Relaxed structures from a DFT study of the hcp Ru(0001) / 1 atomic plane of hcp Ti(0001) / hcp Ru(0001) junction

They can include metastable forms and reference structures, such as a clean host or a free molecule. Learned potentials proposed many of the starting structures, and made any amorphous part.

The stack (Ru160Ti13), relaxed in r2SCAN under constraints:
173
Lattice="10.7396 0 0 -5.3698 9.3007 0 0 0 35" pbc="T T F"
Ru 0 1.55 6.5
Ru 2.685 1.55 6.5
Ru 5.37 1.55 6.5
Ru 8.055 1.55 6.5
Ru -1.342 3.875 6.5
Ru 1.342 3.875 6.5
Ru 4.027 3.875 6.5
Ru 6.712 3.875 6.5
Ru -2.685 6.2 6.5
Ru 0 6.2 6.5
Ru 2.685 6.2 6.5
Ru 5.37 6.2 6.5
Ru -4.027 8.526 6.5
Ru -1.342 8.526 6.5
Ru 1.342 8.526 6.5
Ru 4.027 8.526 6.5
Ru 0 0 8.639
Ru 2.685 0 8.639
Ru 5.37 0 8.639
Ru 8.055 0 8.639
Ru -1.342 2.325 8.639
Ru 1.342 2.325 8.639
Ru 4.027 2.325 8.639
Ru 6.712 2.325 8.639
Ru -2.685 4.65 8.639
Ru 0 4.65 8.639
Ru 2.685 4.65 8.639
Ru 5.37 4.65 8.639
Ru -4.027 6.976 8.639
Ru -1.342 6.976 8.639
Ru 1.342 6.976 8.639
Ru 4.027 6.976 8.639
Ru -0.009 1.55 10.783
Ru 5.37 1.55 10.775
Ru 2.685 1.551 10.775
Ru 8.048 1.555 10.778
Ru -1.343 3.875 10.78
Ru 1.341 3.867 10.778
Ru 4.033 3.873 10.777
Ru 6.717 3.882 10.784
Ru -2.678 6.203 10.778
Ru 0.004 6.193 10.783
Ru 2.687 6.189 10.77
Ru 5.378 6.207 10.77
Ru -4.028 8.531 10.777
Ru -1.343 8.525 10.775
Ru 1.337 8.522 10.776
Ru 4.018 8.528 10.769
Ru 2.684 0.005 12.892
Ru 8.04 0.014 12.896
Ru 1.33 2.312 12.896
Ru 4.033 2.325 12.893
Ru 6.708 2.343 12.896
Ru 9.385 2.322 12.917
Ru 0.01 4.64 12.917
Ru 2.681 4.63 12.897
Ru -2.681 4.664 12.917
Ru 5.375 4.675 12.898
Ru -4.006 6.982 12.898
Ru -1.323 6.971 12.894
Ru 1.363 6.96 12.896
Ru 4.029 6.976 12.906
Ru -0.003 9.297 12.893
Ru 5.346 9.293 12.897
Ru -1.343 3.875 15.042
Ru -0.062 1.511 15.085
Ru 5.365 1.51 15.059
Ru 2.719 1.566 15.06
Ru 7.995 1.576 15.076
Ru 1.344 3.811 15.076
Ru 4.103 3.844 15.056
Ru 6.708 3.947 15.087
Ru 2.772 6.09 15.056
Ru -2.63 6.237 15.073
Ru 0.062 6.168 15.084
Ru 5.424 6.332 15.058
Ru -1.376 8.548 15.06
Ru 1.276 8.472 15.054
Ru 3.886 8.504 15.055
Ru -4.04 8.607 15.054
Ti 7.176 0.282 17.206
Ti 4.019 0.777 17.206
Ti 1.27 1.522 17.206
Ti 9.215 2.236 17.206
Ti 6.041 2.779 17.205
Ti 2.864 3.747 17.206
Ti 0.155 4.553 17.205
Ti -2.706 4.852 17.206
Ti 5.019 5.41 17.206
Ti 2.16 6.878 17.206
Ti -0.62 7.323 17.206
Ti -3.349 7.593 17.205
Ti 4.87 8.636 17.206
Ru -0.061 1.508 19.327
Ru 7.996 1.572 19.336
Ru 1.344 3.808 19.335
Ru 6.71 3.943 19.324
Ru -2.629 6.233 19.338
Ru 0.063 6.164 19.328
Ru 5.366 1.507 19.352
Ru 2.72 1.563 19.351
Ru 4.104 3.84 19.355
Ru -1.342 3.872 19.369
Ru 2.774 6.086 19.355
Ru 5.425 6.328 19.354
Ru -1.375 8.545 19.351
Ru 1.277 8.469 19.358
Ru 3.886 8.5 19.356
Ru -4.039 8.603 19.359
Ru 2.685 0.001 21.52
Ru 8.041 0.01 21.516
Ru 1.331 2.308 21.515
Ru 4.034 2.321 21.518
Ru 6.709 2.339 21.515
Ru 9.386 2.318 21.495
Ru 0.011 4.637 21.494
Ru 2.682 4.626 21.513
Ru -2.68 4.66 21.494
Ru 5.376 4.671 21.513
Ru -4.005 6.978 21.514
Ru -1.322 6.968 21.517
Ru 1.364 6.956 21.515
Ru 4.03 6.972 21.506
Ru -0.002 9.293 21.519
Ru 5.347 9.289 21.515
Ru -0.008 1.546 23.628
Ru 2.686 1.547 23.636
Ru 5.371 1.546 23.636
Ru 8.049 1.551 23.633
Ru -1.341 3.871 23.631
Ru 1.342 3.863 23.633
Ru 4.034 3.869 23.634
Ru 6.718 3.878 23.627
Ru -2.676 6.199 23.634
Ru 0.006 6.189 23.628
Ru 2.688 6.185 23.641
Ru 5.38 6.203 23.641
Ru -4.027 8.527 23.635
Ru -1.342 8.521 23.637
Ru 1.338 8.518 23.635
Ru 4.019 8.524 23.642
Ru 1.344 2.321 25.772
Ru 4.029 2.321 25.772
Ru 6.714 2.321 25.772
Ru 9.399 2.321 25.772
Ru 0.001 4.646 25.772
Ru 2.686 4.646 25.772
Ru 5.371 4.646 25.772
Ru 8.056 4.646 25.772
Ru -4.026 6.971 25.772
Ru -1.341 6.971 25.772
Ru 1.344 6.971 25.772
Ru 4.029 6.971 25.772
Ru -2.683 9.296 25.772
Ru 0.001 9.296 25.772
Ru 2.686 9.296 25.772
Ru 5.371 9.296 25.772
Ru 0.001 1.546 27.911
Ru 2.686 1.546 27.911
Ru 5.371 1.546 27.911
Ru 8.056 1.546 27.911
Ru -1.341 3.871 27.911
Ru 1.344 3.871 27.911
Ru 4.029 3.871 27.911
Ru 6.714 3.871 27.911
Ru -2.683 6.196 27.911
Ru 0.001 6.196 27.911
Ru 2.686 6.196 27.911
Ru 5.371 6.196 27.911
Ru -4.026 8.521 27.911
Ru -1.341 8.521 27.911
Ru 1.344 8.521 27.911
Ru 4.029 8.521 27.911

The stack (Ru160Ti13), relaxed in r2SCAN under constraints:
173
Lattice="10.7396 0 0 -5.3698 9.3007 0 0 0 35" pbc="T T F"
Ru 0 1.55 6.5
Ru 2.685 1.55 6.5
Ru 5.37 1.55 6.5
Ru 8.055 1.55 6.5
Ru -1.342 3.875 6.5
Ru 1.342 3.875 6.5
Ru 4.027 3.875 6.5
Ru 6.712 3.875 6.5
Ru -2.685 6.2 6.5
Ru 0 6.2 6.5
Ru 2.685 6.2 6.5
Ru 5.37 6.2 6.5
Ru -4.027 8.526 6.5
Ru -1.342 8.526 6.5
Ru 1.342 8.526 6.5
Ru 4.027 8.526 6.5
Ru 0 0 8.639
Ru 2.685 0 8.639
Ru 5.37 0 8.639
Ru 8.055 0 8.639
Ru -1.342 2.325 8.639
Ru 1.342 2.325 8.639
Ru 4.027 2.325 8.639
Ru 6.712 2.325 8.639
Ru -2.685 4.65 8.639
Ru 0 4.65 8.639
Ru 2.685 4.65 8.639
Ru 5.37 4.65 8.639
Ru -4.027 6.976 8.639
Ru -1.342 6.976 8.639
Ru 1.342 6.976 8.639
Ru 4.027 6.976 8.639
Ru 2.679 1.548 10.778
Ru 0 1.55 10.78
Ru 5.358 1.552 10.782
Ru 8.054 1.554 10.78
Ru -1.338 3.872 10.776
Ru 1.346 3.873 10.78
Ru 4.027 3.879 10.781
Ru 6.708 3.872 10.781
Ru -2.681 6.189 10.781
Ru 0.008 6.2 10.769
Ru 2.693 6.208 10.781
Ru 5.373 6.198 10.781
Ru -4.03 8.523 10.779
Ru -1.348 8.518 10.77
Ru 1.339 8.534 10.769
Ru 4.027 8.531 10.777
Ru 8.05 0.007 12.896
Ru -1.344 2.33 12.901
Ru 1.349 2.325 12.902
Ru 4.012 2.338 12.898
Ru 6.697 2.315 12.891
Ru 5.372 4.649 12.917
Ru 8.053 4.629 12.896
Ru 0.01 4.652 12.897
Ru 2.686 4.669 12.89
Ru -4.01 6.965 12.889
Ru -1.325 6.957 12.905
Ru 1.353 7 12.903
Ru 4.048 6.982 12.895
Ru -2.688 9.293 12.898
Ru -0.025 9.296 12.906
Ru 5.367 9.296 12.9
Ru -0.003 1.548 15.029
Ru 2.652 1.499 15.086
Ru 5.278 1.556 15.068
Ru 8.065 1.578 15.073
Ru 6.693 3.83 15.063
Ru -1.282 3.874 15.079
Ru 1.363 3.857 15.07
Ru 4 3.914 15.062
Ru -2.644 6.116 15.066
Ru 0.129 6.188 15.052
Ru 5.419 6.202 15.062
Ru 2.735 6.277 15.066
Ru -1.428 8.421 15.058
Ru -4.065 8.512 15.067
Ru 1.29 8.641 15.054
Ru 3.996 8.575 15.08
Ti 5.379 4.643 17.126
Ti 6.531 1.712 17.202
Ti 3.391 2.622 17.205
Ti 8.131 3.926 17.205
Ti 2.261 5.118 17.204
Ti -0.859 6.124 17.206
Ti -3.401 7.097 17.204
Ti 4.616 7.38 17.204
Ti 1.836 7.805 17.205
Ti -0.941 9.298 17.205
Ti 1.385 0.549 17.25
Ti 9.237 0.868 17.257
Ti 0.199 3.186 17.252
Ru 2.697 1.466 19.328
Ru 8.048 1.612 19.334
Ru 1.413 3.843 19.334
Ru -1.278 3.913 19.331
Ru -4.085 8.472 19.336
Ru 3.958 8.546 19.333
Ru 0.003 1.542 19.376
Ru 5.303 1.574 19.362
Ru 4.045 3.905 19.357
Ru 6.677 3.861 19.355
Ru -2.674 6.116 19.363
Ru 0.144 6.212 19.354
Ru 2.749 6.241 19.363
Ru 5.397 6.162 19.355
Ru -1.399 8.387 19.35
Ru 1.258 8.631 19.355
Ru 4.024 0.741 21.517
Ru 1.341 0.752 21.498
Ru 6.718 0.787 21.519
Ru 9.387 0.776 21.498
Ru 0.014 3.097 21.498
Ru 2.693 3.073 21.515
Ru 5.367 3.093 21.52
Ru 8.068 3.107 21.516
Ru -1.317 5.426 21.519
Ru 1.357 5.403 21.52
Ru 4.031 5.419 21.521
Ru 6.714 5.413 21.521
Ru -2.705 7.736 21.517
Ru -0.001 7.742 21.5
Ru 5.349 7.745 21.517
Ru 2.664 7.758 21.52
Ru 0.002 1.541 23.634
Ru 2.683 1.535 23.631
Ru 5.365 1.544 23.636
Ru 8.058 1.55 23.635
Ru -1.333 3.867 23.631
Ru 1.351 3.861 23.635
Ru 4.028 3.867 23.638
Ru 6.714 3.866 23.638
Ru -2.683 6.186 23.636
Ru 0.011 6.19 23.644
Ru 2.691 6.196 23.637
Ru 5.371 6.193 23.639
Ru -4.034 8.514 23.635
Ru -1.349 8.51 23.643
Ru 1.341 8.528 23.644
Ru 4.025 8.524 23.632
Ru 1.344 0.766 25.774
Ru 4.029 0.766 25.774
Ru 6.714 0.766 25.774
Ru 9.399 0.766 25.774
Ru 0.001 3.091 25.774
Ru 2.686 3.091 25.774
Ru 5.371 3.091 25.774
Ru 8.056 3.091 25.774
Ru -1.341 5.417 25.774
Ru 1.344 5.417 25.774
Ru 4.029 5.417 25.774
Ru 6.714 5.417 25.774
Ru -2.683 7.742 25.774
Ru 0.001 7.742 25.774
Ru 2.686 7.742 25.774
Ru 5.371 7.742 25.774
Ru 0.001 1.541 27.913
Ru 2.686 1.541 27.913
Ru 5.371 1.541 27.913
Ru 8.056 1.541 27.913
Ru -1.341 3.866 27.913
Ru 1.344 3.866 27.913
Ru 4.029 3.866 27.913
Ru 6.714 3.866 27.913
Ru -2.683 6.192 27.913
Ru 0.001 6.192 27.913
Ru 2.686 6.192 27.913
Ru 5.371 6.192 27.913
Ru -4.026 8.517 27.913
Ru -1.341 8.517 27.913
Ru 1.344 8.517 27.913
Ru 4.029 8.517 27.913

The stack (Ru160Ti13), relaxed in r2SCAN under constraints:
173
Lattice="10.7396 0 0 -5.3698 9.3007 0 0 0 35" pbc="T T F"
Ru 0 1.55 6.5
Ru 2.685 1.55 6.5
Ru 5.37 1.55 6.5
Ru 8.055 1.55 6.5
Ru -1.342 3.875 6.5
Ru 1.342 3.875 6.5
Ru 4.027 3.875 6.5
Ru 6.712 3.875 6.5
Ru -2.685 6.2 6.5
Ru 0 6.2 6.5
Ru 2.685 6.2 6.5
Ru 5.37 6.2 6.5
Ru -4.027 8.526 6.5
Ru -1.342 8.526 6.5
Ru 1.342 8.526 6.5
Ru 4.027 8.526 6.5
Ru 0 0 8.639
Ru 2.685 0 8.639
Ru 5.37 0 8.639
Ru 8.055 0 8.639
Ru -1.342 2.325 8.639
Ru 1.342 2.325 8.639
Ru 4.027 2.325 8.639
Ru 6.712 2.325 8.639
Ru -2.685 4.65 8.639
Ru 0 4.65 8.639
Ru 2.685 4.65 8.639
Ru 5.37 4.65 8.639
Ru -4.027 6.976 8.639
Ru -1.342 6.976 8.639
Ru 1.342 6.976 8.639
Ru 4.027 6.976 8.639
Ru 5.374 1.542 10.783
Ru 8.056 1.539 10.77
Ru 0.008 1.556 10.771
Ru 2.692 1.553 10.778
Ru -1.352 3.878 10.77
Ru 1.342 3.881 10.777
Ru 4.027 3.875 10.775
Ru 6.707 3.872 10.776
Ru -2.691 6.205 10.778
Ru -0.009 6.2 10.784
Ru 2.685 6.201 10.775
Ru 5.37 6.2 10.776
Ru -4.023 8.532 10.784
Ru -1.343 8.525 10.781
Ru 1.341 8.518 10.778
Ru 4.033 8.523 10.777
Ru 0.005 0.024 12.899
Ru 2.688 0.013 12.918
Ru -1.34 2.325 12.907
Ru 1.363 2.331 12.898
Ru 4.047 2.321 12.895
Ru 6.732 2.31 12.896
Ru -0.023 4.642 12.897
Ru 5.367 4.647 12.893
Ru 2.684 4.655 12.893
Ru 8.041 4.663 12.896
Ru -4.032 6.993 12.897
Ru -1.355 6.972 12.917
Ru 1.33 6.962 12.897
Ru 4.033 6.974 12.894
Ru 0.01 9.29 12.918
Ru 2.681 9.28 12.898
Ru -1.344 8.525 15.043
Ru 8.141 1.439 15.057
Ru 5.433 1.517 15.084
Ru 2.74 1.586 15.074
Ru 0.055 1.68 15.06
Ru 6.645 3.822 15.055
Ru -1.484 3.853 15.057
Ru 3.994 3.897 15.061
Ru 1.33 3.956 15.055
Ru -2.744 6.225 15.077
Ru -0.062 6.161 15.085
Ru 2.719 6.216 15.061
Ru 5.364 6.16 15.06
Ru 1.343 8.462 15.078
Ru 4.102 8.493 15.057
Ru -4.032 8.597 15.089
Ti 2.659 0.206 17.208
Ti -0.353 0.761 17.208
Ti 7.531 2.229 17.208
Ti 4.75 2.674 17.208
Ti 2.021 2.947 17.208
Ti -0.502 3.992 17.208
Ti 7.175 4.932 17.208
Ti 4.017 5.429 17.208
Ti 1.268 6.175 17.208
Ti -1.529 6.893 17.209
Ti 6.04 7.43 17.208
Ti 2.864 8.398 17.209
Ti 0.153 9.205 17.208
Ru 5.434 1.515 19.332
Ru 2.741 1.584 19.343
Ru -2.743 6.222 19.34
Ru -0.06 6.158 19.331
Ru 1.344 8.459 19.339
Ru -4.03 8.594 19.328
Ru 8.143 1.436 19.358
Ru 0.056 1.677 19.357
Ru -1.483 3.849 19.36
Ru 6.647 3.819 19.362
Ru 3.995 3.895 19.355
Ru 1.331 3.953 19.362
Ru 2.72 6.213 19.355
Ru 5.366 6.157 19.357
Ru -1.342 8.522 19.374
Ru 4.104 8.49 19.36
Ru 0.007 0.02 21.517
Ru 2.69 0.01 21.499
Ru -1.339 2.322 21.51
Ru 1.365 2.328 21.518
Ru 4.049 2.317 21.522
Ru 6.734 2.306 21.52
Ru -0.022 4.639 21.52
Ru 5.369 4.643 21.523
Ru 2.685 4.651 21.524
Ru 8.042 4.66 21.52
Ru -4.03 6.989 21.519
Ru -1.353 6.969 21.499
Ru 1.332 6.958 21.52
Ru 4.035 6.971 21.523
Ru 0.012 9.287 21.499
Ru 2.682 9.277 21.518
Ru 2.694 1.549 23.639
Ru 5.376 1.539 23.633
Ru 8.058 1.535 23.646
Ru 0.01 1.553 23.646
Ru -1.35 3.874 23.647
Ru 1.344 3.877 23.64
Ru 4.029 3.871 23.642
Ru 6.709 3.868 23.64
Ru -2.69 6.201 23.638
Ru -0.007 6.197 23.633
Ru 2.687 6.197 23.641
Ru 5.372 6.196 23.641
Ru -4.021 8.528 23.632
Ru -1.341 8.522 23.636
Ru 1.343 8.514 23.638
Ru 4.035 8.519 23.639
Ru -1.341 2.321 25.777
Ru 1.344 2.321 25.777
Ru 4.029 2.321 25.777
Ru 6.714 2.321 25.777
Ru -2.683 4.647 25.777
Ru 0.002 4.647 25.777
Ru 2.687 4.647 25.777
Ru 5.372 4.647 25.777
Ru -4.026 6.972 25.777
Ru -1.341 6.972 25.777
Ru 1.344 6.972 25.777
Ru 4.029 6.972 25.777
Ru -5.368 9.297 25.777
Ru -2.683 9.297 25.777
Ru 0.002 9.297 25.777
Ru 2.687 9.297 25.777
Ru 0.002 1.546 27.917
Ru 2.687 1.546 27.917
Ru 5.372 1.546 27.917
Ru 8.056 1.546 27.917
Ru -1.341 3.871 27.917
Ru 1.344 3.871 27.917
Ru 4.029 3.871 27.917
Ru 6.714 3.871 27.917
Ru -2.683 6.197 27.917
Ru 0.002 6.197 27.917
Ru 2.687 6.197 27.917
Ru 5.372 6.197 27.917
Ru -4.026 8.522 27.917
Ru -1.341 8.522 27.917
Ru 1.344 8.522 27.917
Ru 4.029 8.522 27.917

The stack (Ru160Ti13), relaxed in r2SCAN under constraints:
173
Lattice="10.7396 0 0 -5.3698 9.3007 0 0 0 35" pbc="T T F"
Ru 0 1.55 6.5
Ru 2.685 1.55 6.5
Ru 5.37 1.55 6.5
Ru 8.055 1.55 6.5
Ru -1.342 3.875 6.5
Ru 1.342 3.875 6.5
Ru 4.027 3.875 6.5
Ru 6.712 3.875 6.5
Ru -2.685 6.2 6.5
Ru 0 6.2 6.5
Ru 2.685 6.2 6.5
Ru 5.37 6.2 6.5
Ru -4.027 8.526 6.5
Ru -1.342 8.526 6.5
Ru 1.342 8.526 6.5
Ru 4.027 8.526 6.5
Ru 0 0 8.639
Ru 2.685 0 8.639
Ru 5.37 0 8.639
Ru 8.055 0 8.639
Ru -1.342 2.325 8.639
Ru 1.342 2.325 8.639
Ru 4.027 2.325 8.639
Ru 6.712 2.325 8.639
Ru -2.685 4.65 8.639
Ru 0 4.65 8.639
Ru 2.685 4.65 8.639
Ru 5.37 4.65 8.639
Ru -4.027 6.976 8.639
Ru -1.342 6.976 8.639
Ru 1.342 6.976 8.639
Ru 4.027 6.976 8.639
Ru 2.685 1.55 10.776
Ru 0 1.551 10.776
Ru 5.363 1.555 10.778
Ru 8.046 1.55 10.784
Ru -1.344 3.868 10.778
Ru 1.348 3.873 10.777
Ru 4.031 3.882 10.784
Ru 6.712 3.875 10.781
Ru -2.681 6.193 10.783
Ru 0.002 6.189 10.77
Ru 2.693 6.207 10.771
Ru 5.377 6.203 10.778
Ru -4.028 8.525 10.775
Ru -1.347 8.522 10.776
Ru 1.333 8.528 10.769
Ru 4.027 8.531 10.777
Ru -0.001 0.005 12.892
Ru 5.356 0.013 12.894
Ru 1.348 2.324 12.894
Ru 4.023 2.343 12.898
Ru 6.7 2.322 12.916
Ru 9.384 2.311 12.896
Ru -2.675 4.641 12.918
Ru -0.004 4.63 12.898
Ru 2.69 4.674 12.9
Ru 5.373 4.664 12.918
Ru -4.008 6.972 12.894
Ru -1.322 6.96 12.895
Ru 1.344 6.976 12.906
Ru 4.049 6.982 12.9
Ru -2.687 9.297 12.892
Ru 2.662 9.293 12.897
Ru 6.71 3.875 15.042
Ru 2.679 1.509 15.058
Ru 7.991 1.511 15.085
Ru 0.033 1.568 15.062
Ru 5.31 1.575 15.076
Ru -1.342 3.813 15.077
Ru 1.417 3.842 15.057
Ru 4.023 3.947 15.09
Ru 0.087 6.089 15.058
Ru -2.623 6.169 15.082
Ru 5.426 6.237 15.073
Ru 2.74 6.332 15.061
Ru -4.059 8.549 15.061
Ru -1.408 8.472 15.053
Ru 1.201 8.504 15.055
Ru 4.014 8.608 15.054
Ti 4.484 0.281 17.208
Ti 1.312 0.784 17.209
Ti 9.308 1.533 17.208
Ti 6.511 2.251 17.209
Ti 3.347 2.776 17.207
Ti 0.17 3.752 17.207
Ti -2.543 4.56 17.204
Ti 5.327 4.862 17.209
Ti 2.324 5.411 17.207
Ti -0.527 6.876 17.207
Ti -3.305 7.332 17.207
Ti 4.703 7.6 17.207
Ti 2.178 8.644 17.207
Ru 7.988 1.51 19.332
Ru 5.307 1.573 19.339
Ru -1.347 3.811 19.337
Ru 4.019 3.945 19.324
Ru -2.626 6.167 19.33
Ru 5.421 6.237 19.343
Ru 2.675 1.508 19.355
Ru 0.029 1.566 19.356
Ru 1.413 3.841 19.358
Ru 6.707 3.874 19.373
Ru 0.082 6.09 19.359
Ru 2.737 6.329 19.355
Ru -4.063 8.547 19.353
Ru -1.412 8.47 19.362
Ru 1.197 8.501 19.357
Ru 4.011 8.606 19.359
Ru 5.352 0.011 21.52
Ru 10.735 0.003 21.522
Ru 1.345 2.323 21.521
Ru 4.019 2.341 21.518
Ru 6.696 2.321 21.498
Ru 9.38 2.31 21.518
Ru -2.678 4.639 21.497
Ru -0.008 4.628 21.517
Ru 2.687 4.672 21.515
Ru 5.369 4.662 21.497
Ru -4.011 6.97 21.52
Ru -1.326 6.958 21.519
Ru 1.341 6.974 21.508
Ru 4.044 6.98 21.516
Ru -2.691 9.296 21.522
Ru 2.658 9.291 21.518
Ru -0.004 1.549 23.639
Ru 2.681 1.548 23.639
Ru 8.042 1.548 23.631
Ru 5.359 1.553 23.637
Ru -1.348 3.866 23.636
Ru 1.344 3.871 23.637
Ru 4.028 3.88 23.63
Ru 6.708 3.874 23.634
Ru -2.684 6.191 23.632
Ru -0.002 6.187 23.644
Ru 2.69 6.205 23.644
Ru 5.373 6.201 23.637
Ru -4.031 8.524 23.64
Ru -1.351 8.52 23.639
Ru 1.329 8.526 23.645
Ru 4.023 8.53 23.637
Ru 1.339 2.323 25.775
Ru 4.024 2.323 25.775
Ru 6.709 2.323 25.775
Ru 9.393 2.323 25.775
Ru -0.004 4.649 25.775
Ru 2.681 4.649 25.775
Ru 5.366 4.649 25.775
Ru 8.051 4.649 25.775
Ru -1.346 6.974 25.775
Ru 1.339 6.974 25.775
Ru 4.024 6.974 25.775
Ru 6.709 6.974 25.775
Ru -2.689 9.299 25.775
Ru -0.004 9.299 25.775
Ru 2.681 9.299 25.775
Ru 5.366 9.299 25.775
Ru -0.004 1.548 27.914
Ru 2.681 1.548 27.914
Ru 5.366 1.548 27.914
Ru 8.051 1.548 27.914
Ru -1.346 3.874 27.914
Ru 1.339 3.874 27.914
Ru 4.024 3.874 27.914
Ru 6.709 3.874 27.914
Ru -2.689 6.199 27.914
Ru -0.004 6.199 27.914
Ru 2.681 6.199 27.914
Ru 5.366 6.199 27.914
Ru -4.031 8.524 27.914
Ru -1.346 8.524 27.914
Ru 1.339 8.524 27.914
Ru 4.024 8.524 27.914

One of the parted halves (Ru80Ti13), relaxed in r2SCAN with the first 32 atoms held:
93
Lattice="10.7396 0 0 -5.3698 9.3007 0 0 0 35" pbc="T T F"
Ru 0 1.55 6.5
Ru 2.685 1.55 6.5
Ru 5.37 1.55 6.5
Ru 8.055 1.55 6.5
Ru -1.342 3.875 6.5
Ru 1.342 3.875 6.5
Ru 4.027 3.875 6.5
Ru 6.712 3.875 6.5
Ru -2.685 6.2 6.5
Ru 0 6.2 6.5
Ru 2.685 6.2 6.5
Ru 5.37 6.2 6.5
Ru -4.027 8.526 6.5
Ru -1.342 8.526 6.5
Ru 1.342 8.526 6.5
Ru 4.027 8.526 6.5
Ru 0 0 8.639
Ru 2.685 0 8.639
Ru 5.37 0 8.639
Ru 8.055 0 8.639
Ru -1.342 2.325 8.639
Ru 1.342 2.325 8.639
Ru 4.027 2.325 8.639
Ru 6.712 2.325 8.639
Ru -2.685 4.65 8.639
Ru 0 4.65 8.639
Ru 2.685 4.65 8.639
Ru 5.37 4.65 8.639
Ru -4.027 6.976 8.639
Ru -1.342 6.976 8.639
Ru 1.342 6.976 8.639
Ru 4.027 6.976 8.639
Ru -0.008 1.552 10.77
Ru 2.686 1.554 10.774
Ru 5.372 1.55 10.775
Ru 8.047 1.555 10.774
Ru -1.345 3.877 10.769
Ru 1.341 3.866 10.771
Ru 4.036 3.868 10.774
Ru 6.716 3.876 10.78
Ru -2.675 6.203 10.77
Ru 0.002 6.198 10.774
Ru 2.684 6.188 10.762
Ru 5.38 6.2 10.76
Ru -4.027 8.531 10.764
Ru -1.343 8.526 10.775
Ru 1.335 8.522 10.768
Ru 4.019 8.527 10.757
Ru 2.679 0.005 12.887
Ru 8.04 0.003 12.876
Ru 10.714 0.002 12.872
Ru 1.326 2.307 12.886
Ru 4.033 2.324 12.906
Ru 6.713 2.338 12.908
Ru 9.383 2.328 12.897
Ru 0.007 4.643 12.897
Ru 2.69 4.627 12.882
Ru -2.685 4.671 12.9
Ru 5.384 4.665 12.893
Ru -4.006 6.988 12.879
Ru -1.326 6.974 12.887
Ru 1.363 6.958 12.877
Ru 4.036 6.964 12.864
Ru 0.003 9.292 12.898
Ru -1.367 3.894 15.048
Ru 3.929 8.471 15.044
Ru -0.075 1.53 15.109
Ru 5.353 1.516 15.075
Ru 7.994 1.536 15.136
Ru 2.698 1.551 15.133
Ru 1.355 3.804 15.069
Ru 4.066 3.85 15.11
Ru 2.746 6.115 15.096
Ru 0.059 6.195 15.089
Ru -2.637 6.254 15.115
Ru 5.413 6.275 15.077
Ru 1.305 8.506 15.104
Ru -4.057 8.584 15.066
Ru -1.358 8.552 15.105
Ru 6.717 3.929 15.178
Ti 0.072 4.563 16.962
Ti 1.12 1.639 17.113
Ti 8.877 2.427 17.107
Ti 5.929 2.86 17.137
Ti 2.912 3.793 17.141
Ti 2.13 6.796 17.137
Ti -0.679 7.388 17.095
Ti -3.482 7.838 17.128
Ti 4.573 8.93 17.116
Ti 6.987 0.248 17.203
Ti 3.906 0.848 17.16
Ti -2.906 5.074 17.169
Ti 4.953 5.645 17.164

One of the parted halves (Ru80Ti13, net moment 14.9 μB), relaxed in r2SCAN with the first 32 atoms held:
93
Lattice="10.7396 0 0 -5.3698 9.3007 0 0 0 35" pbc="T T F"
Ru 0 1.55 6.5
Ru 2.685 1.55 6.5
Ru 5.37 1.55 6.5
Ru 8.055 1.55 6.5
Ru -1.342 3.875 6.5
Ru 1.342 3.875 6.5
Ru 4.027 3.875 6.5
Ru 6.712 3.875 6.5
Ru -2.685 6.2 6.5
Ru 0 6.2 6.5
Ru 2.685 6.2 6.5
Ru 5.37 6.2 6.5
Ru -4.027 8.526 6.5
Ru -1.342 8.526 6.5
Ru 1.342 8.526 6.5
Ru 4.027 8.526 6.5
Ru 0 0 8.639
Ru 2.685 0 8.639
Ru 5.37 0 8.639
Ru 8.055 0 8.639
Ru -1.342 2.325 8.639
Ru 1.342 2.325 8.639
Ru 4.027 2.325 8.639
Ru 6.712 2.325 8.639
Ru -2.685 4.65 8.639
Ru 0 4.65 8.639
Ru 2.685 4.65 8.639
Ru 5.37 4.65 8.639
Ru -4.027 6.976 8.639
Ru -1.342 6.976 8.639
Ru 1.342 6.976 8.639
Ru 4.027 6.976 8.639
Ru -0.006 1.552 10.776
Ru 2.684 1.551 10.773
Ru 5.37 1.55 10.773
Ru 8.047 1.555 10.771
Ru -1.344 3.875 10.771
Ru 1.342 3.867 10.772
Ru 4.035 3.872 10.773
Ru 6.716 3.879 10.778
Ru -2.678 6.204 10.772
Ru 0.002 6.194 10.775
Ru 2.687 6.191 10.763
Ru 5.377 6.205 10.763
Ru -4.028 8.532 10.772
Ru -1.344 8.524 10.773
Ru 1.336 8.52 10.769
Ru 4.02 8.527 10.76
Ru 2.682 0.004 12.896
Ru 8.036 0.009 12.873
Ru 1.325 2.309 12.895
Ru 4.032 2.326 12.898
Ru 6.706 2.347 12.895
Ru 9.383 2.325 12.899
Ru 0.007 4.638 12.902
Ru 2.688 4.628 12.882
Ru -2.68 4.665 12.902
Ru 5.381 4.674 12.891
Ru -4.008 6.989 12.883
Ru -1.318 6.971 12.892
Ru 1.359 6.954 12.881
Ru 4.032 6.975 12.892
Ru -0.001 9.294 12.893
Ru 5.346 9.3 12.886
Ru -0.074 1.515 15.133
Ru 5.356 1.522 15.089
Ru 2.706 1.554 15.096
Ru 7.977 1.556 15.091
Ru 1.365 3.803 15.094
Ru 4.086 3.849 15.095
Ru -1.349 3.876 15.06
Ru 6.714 3.947 15.14
Ru 2.767 6.108 15.081
Ru 0.066 6.159 15.12
Ru -2.632 6.258 15.086
Ru 5.417 6.31 15.092
Ru -1.354 8.548 15.106
Ru 1.297 8.482 15.078
Ru 3.908 8.5 15.066
Ru -4.04 8.59 15.087
Ti 3.968 0.781 17.134
Ti 1.173 1.527 17.129
Ti 9.015 2.235 17.086
Ti 6.019 2.817 17.119
Ti 0.179 4.417 17.055
Ti -2.693 4.989 17.088
Ti -0.622 7.271 17.11
Ti 7.009 0.155 17.16
Ti 2.996 3.711 17.154
Ti 5.068 5.55 17.184
Ti 2.192 6.727 17.168
Ti -3.423 7.756 17.162
Ti 4.688 8.646 17.169
